Relaxed crystal structures

PrAsTe (Pnma), relaxed in r2SCAN+rVV10:
{"group": "Pnma", "cell": {"a": 7.792, "b": 4.141, "c": 10.254}, "sites": [["Pr", "4c", 0.2258, 0.25, 0.1579], ["As", "4c", 0.0908, 0.25, 0.4617], ["Te", "4c", 0.0904, 0.25, 0.8516]]}

HoAsSe (Pnma), relaxed in r2SCAN+rVV10:
{"group": "Pnma", "cell": {"a": 17.298, "b": 3.861, "c": 3.892}, "sites": [["Ho", "4c", 0.1396, 0.25, 0.2348], ["As", "4c", 0.0015, 0.25, 0.7163], ["Se", "4c", 0.3124, 0.25, 0.2369]]}

Ca2Ge (Pnma), relaxed in r2SCAN+rVV10:
{"group": "Pnma", "cell": {"a": 7.604, "b": 4.819, "c": 8.983}, "sites": [["Ca", "4c", 0.0188, 0.25, 0.1782], ["Ca", "4c", 0.1542, 0.25, 0.5757], ["Ge", "4c", 0.2535, 0.25, 0.8966]]}

DyAsTe (Pnma), relaxed in r2SCAN+rVV10:
{"group": "Pnma", "cell": {"a": 7.498, "b": 4.031, "c": 9.857}, "sites": [["Dy", "4c", 0.2311, 0.25, 0.1585], ["As", "4c", 0.0966, 0.25, 0.4606], ["Te", "4c", 0.0846, 0.25, 0.8514]]}
